Relaxed surfaces of CoTi2O5 (Cmcm)

Miller indices refer to the conventional cell with roughly a = 3.7 Å, b = 9.7 Å, c = 10.1 Å. A slab's termination, or an adsorbate's site, needn't be the most stable one. Unless it was free, the lattice is the bulk crystal's, which may come from another functional.

A (110) slab with CO added as an adsorbate (1 C, 8 Co, 41 O and 16 Ti atoms), relaxed in r2SCAN with the first 48 atoms held:
66
Lattice="5.1941 0 0 0 10.0689 0 0 0 27.3019" pbc="T T F"
O 2.625 0.55 6.153
O 2.625 4.484 6.153
O 1.782 7.552 6.374
Co 1.662 2.517 6.625
O 0.299 1.118 6.804
O 0.299 3.916 6.804
Ti 1.277 5.745 6.829
Ti 1.277 9.358 6.829
O 4.707 6.148 7.325
O 4.707 8.955 7.325
Ti 3.892 0.655 7.515
Ti 3.892 4.38 7.515
Co 3.437 7.552 7.829
O 3.207 2.517 7.943
O 2.239 5.733 8.342
O 2.239 9.37 8.342
O 4.147 0.561 9.533
O 4.147 4.473 9.533
O 3.3 7.552 9.923
Co 3.045 2.517 9.972
Ti 2.558 5.727 10.287
Ti 2.558 9.376 10.287
O 1.729 1.124 10.443
O 1.729 3.91 10.443
O 0.917 6.171 10.903
O 0.917 8.933 10.903
Ti 0.082 0.676 11.052
Ti 0.082 4.358 11.052
O 4.558 2.517 11.377
Co 4.794 7.552 11.358
O 3.681 5.652 11.787
O 3.681 9.451 11.787
O 0.314 0.618 13.015
O 0.314 4.416 13.015
Co 4.394 2.517 13.444
O 4.631 7.552 13.425
Ti 3.913 5.71 13.75
Ti 3.913 9.393 13.75
O 3.078 1.136 13.899
O 3.078 3.898 13.899
O 2.266 6.159 14.359
O 2.266 8.945 14.359
Ti 1.437 0.693 14.515
Ti 1.437 4.342 14.515
Co 0.949 7.552 14.83
O 0.694 2.517 14.879
O 5.042 5.596 15.268
O 5.042 9.508 15.268
O 1.747 0.692 16.442
O 1.748 4.343 16.442
O 0.83 7.551 16.949
Co 0.548 2.517 16.957
Ti 0.089 5.671 17.292
Ti 0.087 9.431 17.292
O 4.467 1.123 17.443
O 4.468 3.911 17.444
Ti 2.702 0.727 17.953
Ti 2.704 4.306 17.953
O 3.661 6.14 17.981
O 3.66 8.963 17.982
Co 2.341 7.551 18.335
O 2.202 2.517 18.412
O 1.306 5.439 18.672
O 1.304 9.664 18.672
C 1.897 7.55 20.21
O 1.554 7.551 21.287

A (110) slab with CO added as an adsorbate (1 C, 8 Co, 41 O and 16 Ti atoms), relaxed in r2SCAN with the first 48 atoms held:
66
Lattice="5.1941 0 0 0 10.0689 0 0 0 27.3019" pbc="T T F"
O 2.625 0.55 6.153
O 2.625 4.484 6.153
O 1.782 7.552 6.374
Co 1.662 2.517 6.625
O 0.299 1.118 6.804
O 0.299 3.916 6.804
Ti 1.277 5.745 6.829
Ti 1.277 9.358 6.829
O 4.707 6.148 7.325
O 4.707 8.955 7.325
Ti 3.892 0.655 7.515
Ti 3.892 4.38 7.515
Co 3.437 7.552 7.829
O 3.207 2.517 7.943
O 2.239 5.733 8.342
O 2.239 9.37 8.342
O 4.147 0.561 9.533
O 4.147 4.473 9.533
O 3.3 7.552 9.923
Co 3.045 2.517 9.972
Ti 2.558 5.727 10.287
Ti 2.558 9.376 10.287
O 1.729 1.124 10.443
O 1.729 3.91 10.443
O 0.917 6.171 10.903
O 0.917 8.933 10.903
Ti 0.082 0.676 11.052
Ti 0.082 4.358 11.052
O 4.558 2.517 11.377
Co 4.794 7.552 11.358
O 3.681 5.652 11.787
O 3.681 9.451 11.787
O 0.314 0.618 13.015
O 0.314 4.416 13.015
Co 4.394 2.517 13.444
O 4.631 7.552 13.425
Ti 3.913 5.71 13.75
Ti 3.913 9.393 13.75
O 3.078 1.136 13.899
O 3.078 3.898 13.899
O 2.266 6.159 14.359
O 2.266 8.945 14.359
Ti 1.437 0.693 14.515
Ti 1.437 4.342 14.515
Co 0.949 7.552 14.83
O 0.694 2.517 14.879
O 5.042 5.596 15.268
O 5.042 9.508 15.268
O 1.755 0.683 16.454
O 1.736 4.346 16.477
O 0.786 7.554 16.851
Co 0.564 2.521 16.969
Ti 0.12 5.691 17.269
Ti 0.104 9.418 17.283
O 4.486 1.116 17.478
O 4.475 3.915 17.475
Ti 2.718 0.707 17.963
Ti 2.743 4.33 18.006
O 3.69 6.158 17.961
O 3.703 8.95 18.002
Co 2.333 7.558 18.16
O 2.196 2.495 18.413
O 1.373 9.513 18.648
O 1.351 5.617 18.654
C 3.555 4.398 20.286
O 3.96 4.485 21.329

A (110) slab with CO added as an adsorbate (1 C, 8 Co, 41 O and 16 Ti atoms), relaxed in r2SCAN with the first 48 atoms held:
66
Lattice="5.1941 0 0 0 10.0689 0 0 0 27.3019" pbc="T T F"
O 2.625 0.55 6.153
O 2.625 4.484 6.153
O 1.782 7.552 6.374
Co 1.662 2.517 6.625
O 0.299 1.118 6.804
O 0.299 3.916 6.804
Ti 1.277 5.745 6.829
Ti 1.277 9.358 6.829
O 4.707 6.148 7.325
O 4.707 8.955 7.325
Ti 3.892 0.655 7.515
Ti 3.892 4.38 7.515
Co 3.437 7.552 7.829
O 3.207 2.517 7.943
O 2.239 5.733 8.342
O 2.239 9.37 8.342
O 4.147 0.561 9.533
O 4.147 4.473 9.533
O 3.3 7.552 9.923
Co 3.045 2.517 9.972
Ti 2.558 5.727 10.287
Ti 2.558 9.376 10.287
O 1.729 1.124 10.443
O 1.729 3.91 10.443
O 0.917 6.171 10.903
O 0.917 8.933 10.903
Ti 0.082 0.676 11.052
Ti 0.082 4.358 11.052
O 4.558 2.517 11.377
Co 4.794 7.552 11.358
O 3.681 5.652 11.787
O 3.681 9.451 11.787
O 0.314 0.618 13.015
O 0.314 4.416 13.015
Co 4.394 2.517 13.444
O 4.631 7.552 13.425
Ti 3.913 5.71 13.75
Ti 3.913 9.393 13.75
O 3.078 1.136 13.899
O 3.078 3.898 13.899
O 2.266 6.159 14.359
O 2.266 8.945 14.359
Ti 1.437 0.693 14.515
Ti 1.437 4.342 14.515
Co 0.949 7.552 14.83
O 0.694 2.517 14.879
O 5.042 5.596 15.268
O 5.042 9.508 15.268
O 1.754 0.689 16.456
O 1.75 4.342 16.47
O 0.785 7.553 16.856
Co 0.555 2.522 16.971
Ti 0.098 5.689 17.276
Ti 0.102 9.417 17.286
O 4.481 1.117 17.476
O 4.469 3.921 17.467
Ti 2.716 0.712 17.967
Ti 2.718 4.328 17.992
O 3.68 6.158 17.968
O 3.699 8.953 18.004
Co 2.329 7.56 18.165
O 2.195 2.507 18.418
O 1.369 9.517 18.649
O 1.347 5.588 18.657
O 3.704 4.344 20.358
C 4.462 4.425 21.191

A (110) slab with H2O added as an adsorbate (8 Co, 2 H, 41 O and 16 Ti atoms), relaxed in r2SCAN with the first 48 atoms held:
67
Lattice="5.1941 0 0 0 10.0689 0 0 0 27.3019" pbc="T T F"
O 2.625 0.55 6.153
O 2.625 4.484 6.153
O 1.782 7.552 6.374
Co 1.662 2.517 6.625
O 0.299 1.118 6.804
O 0.299 3.916 6.804
Ti 1.277 5.745 6.829
Ti 1.277 9.358 6.829
O 4.707 6.148 7.325
O 4.707 8.955 7.325
Ti 3.892 0.655 7.515
Ti 3.892 4.38 7.515
Co 3.437 7.552 7.829
O 3.207 2.517 7.943
O 2.239 5.733 8.342
O 2.239 9.37 8.342
O 4.147 0.561 9.533
O 4.147 4.473 9.533
O 3.3 7.552 9.923
Co 3.045 2.517 9.972
Ti 2.558 5.727 10.287
Ti 2.558 9.376 10.287
O 1.729 1.124 10.443
O 1.729 3.91 10.443
O 0.917 6.171 10.903
O 0.917 8.933 10.903
Ti 0.082 0.676 11.052
Ti 0.082 4.358 11.052
O 4.558 2.517 11.377
Co 4.794 7.552 11.358
O 3.681 5.652 11.787
O 3.681 9.451 11.787
O 0.314 0.618 13.015
O 0.314 4.416 13.015
Co 4.394 2.517 13.444
O 4.631 7.552 13.425
Ti 3.913 5.71 13.75
Ti 3.913 9.393 13.75
O 3.078 1.136 13.899
O 3.078 3.898 13.899
O 2.266 6.159 14.359
O 2.266 8.945 14.359
Ti 1.437 0.693 14.515
Ti 1.437 4.342 14.515
Co 0.949 7.552 14.83
O 0.694 2.517 14.879
O 5.042 5.596 15.268
O 5.042 9.508 15.268
O 1.752 0.685 16.455
O 1.726 4.337 16.488
O 0.777 7.544 16.855
Co 0.555 2.524 16.961
Ti 0.089 5.674 17.259
Ti 0.101 9.41 17.282
O 4.437 3.911 17.414
O 4.489 1.113 17.496
Ti 2.715 0.703 17.963
Ti 2.727 4.326 18.036
O 3.655 6.147 17.962
O 3.703 8.944 18.001
Co 2.32 7.563 18.159
O 2.194 2.478 18.443
O 1.374 9.501 18.648
O 1.28 5.567 18.675
H 4.486 4.811 20.005
O 3.652 4.327 20.101
H 3.903 3.423 20.319

A (110) slab (8 Co, 40 O and 16 Ti atoms), relaxed in r2SCAN with the first 48 atoms held:
64
Lattice="5.1941 0 0 0 10.0689 0 0 0 27.3019" pbc="T T F"
O 2.625 0.55 6.153
O 2.625 4.484 6.153
O 1.782 7.552 6.374
Co 1.662 2.517 6.625
O 0.299 1.118 6.804
O 0.299 3.916 6.804
Ti 1.277 5.745 6.829
Ti 1.277 9.358 6.829
O 4.707 6.148 7.325
O 4.707 8.955 7.325
Ti 3.892 0.655 7.515
Ti 3.892 4.38 7.515
Co 3.437 7.552 7.829
O 3.207 2.517 7.943
O 2.239 5.733 8.342
O 2.239 9.37 8.342
O 4.147 0.561 9.533
O 4.147 4.473 9.533
O 3.3 7.552 9.923
Co 3.045 2.517 9.972
Ti 2.558 5.727 10.287
Ti 2.558 9.376 10.287
O 1.729 1.124 10.443
O 1.729 3.91 10.443
O 0.917 6.171 10.903
O 0.917 8.933 10.903
Ti 0.082 0.676 11.052
Ti 0.082 4.358 11.052
O 4.558 2.517 11.377
Co 4.794 7.552 11.358
O 3.681 5.652 11.787
O 3.681 9.451 11.787
O 0.314 0.618 13.015
O 0.314 4.416 13.015
Co 4.394 2.517 13.444
O 4.631 7.552 13.425
Ti 3.913 5.71 13.75
Ti 3.913 9.393 13.75
O 3.078 1.136 13.899
O 3.078 3.898 13.899
O 2.266 6.159 14.359
O 2.266 8.945 14.359
Ti 1.437 0.693 14.515
Ti 1.437 4.342 14.515
Co 0.949 7.552 14.83
O 0.694 2.517 14.879
O 5.042 5.596 15.268
O 5.042 9.508 15.268
O 1.756 0.697 16.459
O 1.754 4.337 16.46
O 0.788 7.55 16.859
Co 0.558 2.52 16.974
Ti 0.096 5.689 17.288
Ti 0.106 9.416 17.286
O 4.484 1.116 17.475
O 4.478 3.921 17.478
Ti 2.721 0.714 17.971
Ti 2.713 4.327 17.974
O 3.686 6.154 17.993
O 3.701 8.955 18.001
Co 2.333 7.562 18.175
O 2.211 2.516 18.427
O 1.362 5.578 18.65
O 1.374 9.517 18.648
